Relaxed structures from a DFT study of cleavage through a sheet of interstitial H in the (10-10) plane of Si3N4 (P63/m); β-Si3N4-type structure, 9.06 H per nm² or 2 per primitive cell of the plane, neutral cell, cut between atomic planes 1.24 Å apart, with Si outermost on both sides

They can include metastable forms, forms that only their symmetry keeps from distorting, and reference structures, such as a clean host or a free molecule. Many lattices were held, and may come from another functional. Learned potentials proposed many of the starting structures, and made any amorphous part.

A slab (16 N and 12 Si atoms), relaxed in r2SCAN with the first 8 atoms held:
28
Lattice="2.9044 0 0 0 7.6034 0 0 0 24.4" pbc="T T F"
N 0.726 5.176 10.893
N 2.178 0 11.119
N 2.178 2.784 11.099
Si 0.726 3.592 11.597
Si 2.178 0.21 12.835
N 0.726 1.018 13.333
N 0.726 3.802 13.314
N 2.178 6.229 13.539
N 0.726 0.08 6.683
N 0.726 4.902 6.719
Si 2.178 4.114 6.898
N 2.178 2.49 7.047
Si 0.726 1.523 7.401
Si 0.726 6.442 7.71
N 2.178 6.107 8.678
N 0.726 1.444 9.157
Si 2.178 1.389 10.089
Si 2.178 6.007 10.429
Si 0.726 5.398 14.003
Si 0.726 2.413 14.343
N 2.178 2.358 15.275
N 0.726 5.298 15.755
Si 2.178 4.963 16.722
Si 2.178 2.278 17.031
N 0.726 1.312 17.386
Si 0.726 7.291 17.534
N 2.178 3.722 17.749
N 2.178 6.503 17.713

A slab (16 N and 12 Si atoms), relaxed in r2SCAN with the first 8 atoms held:
28
Lattice="2.9044 0 0 0 7.6034 0 0 0 25.3" pbc="T T F"
N 2.178 6.194 11.11
N 0.726 1.409 11.522
Si 2.178 1.381 12.471
Si 2.178 6.012 12.835
N 0.726 5.176 13.285
N 2.178 0 13.511
N 2.178 2.784 13.491
Si 0.726 3.592 13.99
N 2.178 3.849 6.71
N 0.726 1.45 6.918
N 2.178 6.608 7.063
Si 2.178 2.298 7.347
Si 0.726 7.426 7.46
Si 2.178 5.055 7.88
N 0.726 5.054 8.872
N 0.726 0.026 9.197
N 2.178 2.325 9.171
Si 0.726 1.622 9.786
Si 0.726 6.236 10.147
Si 2.178 0.209 15.236
N 0.726 3.81 15.681
N 0.726 1.012 15.774
N 2.178 6.244 16.011
Si 0.726 5.376 16.396
Si 0.726 2.438 16.741
N 2.178 2.579 17.694
N 0.726 4.936 18.127
Si 2.178 4.07 18.626

A slab (16 N and 12 Si atoms), relaxed in r2SCAN with the first 6 atoms held:
28
Lattice="2.9044 0 0 0 7.6034 0 0 0 25.3" pbc="T T F"
Si 0.726 5.393 11.11
Si 0.726 2.42 11.474
N 2.178 2.393 12.423
N 0.726 5.211 12.835
Si 2.178 5.183 13.784
Si 2.178 2.211 14.147
N 0.726 1.352 6.248
Si 2.178 1.343 6.961
N 0.726 5.073 8.081
N 2.178 2.644 8.322
Si 2.178 5.94 8.28
N 2.178 7.576 8.259
Si 0.726 3.411 8.723
Si 2.178 0.32 9.898
N 0.726 0.991 10.536
N 0.726 3.792 10.459
N 2.178 6.183 10.474
N 2.178 6.612 14.722
N 0.726 1.421 14.784
N 2.178 3.811 14.798
Si 0.726 7.283 15.36
Si 2.178 4.192 16.534
N 0.726 4.959 16.935
N 0.726 0.027 16.999
Si 0.726 1.664 16.977
N 2.178 2.53 17.177
Si 0.726 6.26 18.297
N 2.178 6.252 19.01

A slab (16 N and 12 Si atoms), relaxed in r2SCAN with the first 6 atoms held:
28
Lattice="2.9044 0 0 0 7.6034 0 0 0 25.3" pbc="T T F"
Si 0.726 5.392 11.11
Si 0.726 2.42 11.473
N 2.179 2.392 12.423
N 0.726 5.21 12.834
Si 2.179 5.182 13.784
Si 2.179 2.21 14.147
N 0.726 0.944 5.816
Si 2.179 0.723 6.491
N 2.179 7.589 8.091
N 0.726 5.159 8.198
N 2.179 2.664 8.38
Si 2.179 6.007 8.658
Si 0.726 3.532 8.784
Si 2.179 1.142 9.315
N 0.726 1.175 10.263
N 2.179 6.096 10.449
N 0.726 3.787 10.496
N 0.726 1.506 14.808
N 2.179 3.815 14.76
N 2.179 6.427 14.994
Si 0.726 6.46 15.941
Si 2.179 4.07 16.473
Si 0.726 1.595 16.599
N 0.726 4.938 16.877
N 2.179 2.443 17.059
N 0.726 0.013 17.166
Si 0.726 6.879 18.766
N 2.179 6.658 19.441

A slab (16 N and 12 Si atoms, net moment 1.9 μB), relaxed in r2SCAN with the first 8 atoms held:
28
Lattice="2.9044 0 0 0 7.6034 0 0 0 25.3" pbc="T T F"
N 2.178 6.194 11.11
N 0.726 1.409 11.522
Si 2.178 1.381 12.471
Si 2.178 6.012 12.835
N 0.726 5.176 13.285
N 2.178 0 13.511
N 2.178 2.784 13.491
Si 0.726 3.592 13.99
N 2.178 3.836 6.733
N 0.726 1.432 6.904
N 2.178 6.589 7.074
Si 2.178 2.279 7.334
Si 0.726 7.412 7.454
Si 2.178 5.035 7.899
N 0.726 5.037 8.886
N 0.726 0.015 9.195
N 2.178 2.297 9.159
Si 0.726 1.615 9.795
Si 0.726 6.22 10.156
Si 2.178 0.208 15.244
N 0.726 3.811 15.675
N 0.726 1.015 15.763
N 2.178 6.242 16.005
Si 0.726 5.372 16.399
Si 0.726 2.438 16.745
N 2.178 2.567 17.693
N 0.726 4.932 18.113
Si 2.178 4.086 18.609

A slab (16 N and 12 Si atoms), relaxed in r2SCAN with the first 8 atoms held:
28
Lattice="2.9044 0 0 0 7.6034 0 0 0 24.4" pbc="T T F"
N 0.726 5.176 10.893
N 2.178 0 11.119
N 2.178 2.784 11.099
Si 0.726 3.592 11.597
Si 2.178 0.21 12.835
N 0.726 1.018 13.333
N 0.726 3.802 13.314
N 2.178 6.229 13.539
N 0.726 6.501 6.54
N 2.178 1.345 6.906
Si 2.178 7.271 6.934
Si 0.726 2.116 7.558
N 0.726 3.727 7.555
Si 0.726 5.275 7.858
N 2.178 6.05 8.637
N 0.726 1.387 9.175
Si 2.178 1.386 10.091
Si 2.178 6.021 10.438
Si 0.726 5.384 13.994
Si 0.726 2.416 14.341
N 2.178 2.414 15.257
N 0.726 5.355 15.795
Si 2.178 6.13 16.574
N 2.178 0.075 16.877
Si 2.178 1.685 16.874
N 0.726 2.457 17.526
Si 0.726 4.134 17.498
N 2.178 4.904 17.892

A slab (2 H, 16 N and 12 Si atoms), relaxed in r2SCAN with the first 8 atoms held:
30
Lattice="2.9044 0 0 0 7.6034 0 0 0 24.4" pbc="T T F"
N 0.726 5.176 10.893
N 2.178 0 11.119
N 2.178 2.784 11.099
Si 0.726 3.592 11.597
Si 2.178 0.21 12.835
N 0.726 1.018 13.333
N 0.726 3.802 13.314
N 2.178 6.229 13.539
N 0.726 6.492 6.541
N 2.178 1.336 6.906
Si 2.178 7.261 6.944
Si 0.726 2.108 7.558
N 0.726 3.719 7.552
Si 0.726 5.266 7.86
N 2.178 6.044 8.637
N 0.726 1.384 9.175
Si 2.178 1.387 10.092
Si 2.178 6.021 10.442
Si 0.727 5.396 13.994
Si 0.725 2.419 14.354
N 2.176 2.378 15.304
N 0.729 5.245 15.717
Si 2.181 5.182 16.671
Si 2.178 2.178 17.03
N 0.726 1.342 17.499
N 2.176 3.772 17.638
N 2.181 6.542 17.751
Si 0.729 7.365 18.211
H 2.26 3.907 18.634
H 0.73 7.523 19.683

A slab (2 H, 16 N and 12 Si atoms), relaxed in r2SCAN with the first 8 atoms held:
30
Lattice="2.9044 0 0 0 7.6034 0 0 0 24.4" pbc="T T F"
N 0.726 5.176 10.893
N 2.178 0 11.119
N 2.178 2.784 11.099
Si 0.726 3.592 11.597
Si 2.178 0.21 12.835
N 0.726 1.018 13.333
N 0.726 3.802 13.314
N 2.178 6.229 13.539
N 0.727 6.504 6.543
N 2.179 1.347 6.908
Si 2.179 7.272 6.946
Si 0.727 2.118 7.56
N 0.727 3.729 7.553
Si 0.727 5.276 7.86
N 2.18 6.053 8.638
N 0.727 1.388 9.175
Si 2.179 1.387 10.092
Si 2.178 6.021 10.443
Si 0.728 5.396 13.994
Si 0.718 2.418 14.354
N 2.168 2.377 15.303
N 0.739 5.244 15.718
Si 2.188 5.193 16.671
Si 2.176 2.193 17.031
N 0.723 1.365 17.503
N 2.171 3.789 17.653
N 2.19 6.565 17.733
Si 0.736 7.382 18.204
H 2.602 3.904 18.56
H 0.74 7.53 19.675

A periodic cell of the crystal with a sheet of the guest (2 H, 16 N and 12 Si atoms), relaxed in r2SCAN with its height free:
30
Lattice="2.9044 0 0 0 7.6034 0 0 0 13.3922" pbc="T T T"
Si 2.212 3.957 0.522
N 0.76 4.733 1.053
N 0.748 7.453 1.081
N 2.222 2.448 1.477
Si 0.784 1.296 2.067
Si 0.756 6.073 2.145
H 2.229 2.966 2.37
H 2.196 0.593 2.582
N 2.208 5.985 3.131
N 0.748 1.786 3.765
Si 2.201 1.543 4.659
Si 2.205 6.024 4.893
N 0.752 5.22 5.418
N 2.203 0.037 5.555
N 2.203 2.844 5.784
Si 0.751 3.663 6.198
Si 2.203 0.226 7.299
N 0.751 1.036 7.805
N 0.751 3.844 7.911
N 2.203 6.271 8.085
Si 0.751 5.434 8.554
Si 0.751 2.406 8.874
N 2.204 2.321 9.835
N 0.751 5.192 10.274
Si 2.204 5.133 11.212
Si 2.204 2.114 11.553
N 0.752 1.3 12.058
N 2.206 3.712 12.227
N 2.203 6.508 12.253
Si 0.75 7.308 12.772

A periodic cell of the crystal with a sheet of the guest (2 H, 16 N and 12 Si atoms), relaxed in r2SCAN with its height free:
30
Lattice="2.9044 0 0 0 7.6034 0 0 0 13.2897" pbc="T T T"
H 0.709 2.733 0.26
Si 2.161 4.079 0.687
N 0.709 0.175 1.107
N 0.709 4.963 1.072
N 2.161 2.664 1.753
Si 0.709 1.744 1.975
Si 0.709 6.348 2.14
N 2.161 6.272 3.097
N 0.709 1.325 3.648
Si 2.161 1.352 4.573
Si 2.161 6.02 4.825
N 0.709 5.17 5.256
N 2.161 2.782 5.558
N 2.161 7.569 5.596
Si 0.709 3.613 6.016
Si 2.161 0.198 7.298
N 0.709 3.845 7.734
N 0.709 1.026 7.776
N 2.161 6.244 8.048
Si 0.709 5.406 8.485
Si 0.709 2.455 8.743
N 2.161 2.46 9.69
N 0.709 5.205 10.217
Si 2.161 5.161 11.178
Si 2.161 2.201 11.374
N 0.709 1.281 11.744
N 2.161 3.752 12.205
N 2.161 6.562 12.221
Si 0.709 7.389 12.686
H 0.709 2.112 13.152

A periodic cell of the crystal with a sheet of the guest (2 H, 16 N and 12 Si atoms), relaxed in r2SCAN with its height free:
30
Lattice="2.9044 0 0 0 7.6034 0 0 0 13.6363" pbc="T T T"
H 2.344 4.752 0.295
N 0.747 7.548 1.172
N 2.223 2.369 1.457
Si 2.269 4.085 1.567
Si 0.768 1.537 1.912
N 0.817 4.66 2.265
Si 0.783 6.383 2.497
N 2.235 6.589 3.39
N 0.764 1.532 3.662
Si 2.214 1.504 4.632
Si 2.215 6.176 5.082
N 0.761 5.314 5.498
N 2.204 0.158 5.724
N 2.208 2.914 5.667
Si 0.756 3.712 6.195
Si 2.18 0.326 7.428
N 0.731 1.119 7.905
N 0.735 3.897 7.939
N 2.148 6.329 8.102
Si 0.693 5.512 8.586
Si 0.743 2.479 8.955
N 2.2 2.344 9.894
N 0.644 5.45 10.324
Si 2.1 5.316 11.27
Si 2.133 2.161 11.628
N 1.968 3.799 12.072
N 0.682 1.356 12.207
N 2.13 6.581 12.497
H 1.316 3.887 12.836
Si 0.684 7.394 13.028
